Relaxed structures: P63/mmc Cd(0001) on P63/mmc Ti(0001)

1 cell of Cd(0001) on 1 of Ti(0001), with [2-1-10] along [11-20]; the film is strained by −1.7% and −1.7% in the plane and +3.9% along its normal. The learned potential PET-MAD placed the film on the substrate, for up to three pairs of terminations. DFT then relaxed up to 6 Å on each side of the interface, with the rest of the substrate held and the rest of the film rigid, and the same atoms of each slab alone.

The strained slab of P63/mmc Cd(0001) alone (Cd5), relaxed in r2SCAN+rVV10:
5
Lattice="2.93 0 0 -1.465 2.5375 0 0 0 25.6" pbc="T T F"
Cd 1.465 2.531 7.258
Cd 1.469 0.84 10.032
Cd -1.458 2.53 12.787
Cd 1.471 0.837 15.646
Cd -1.46 2.529 18.533
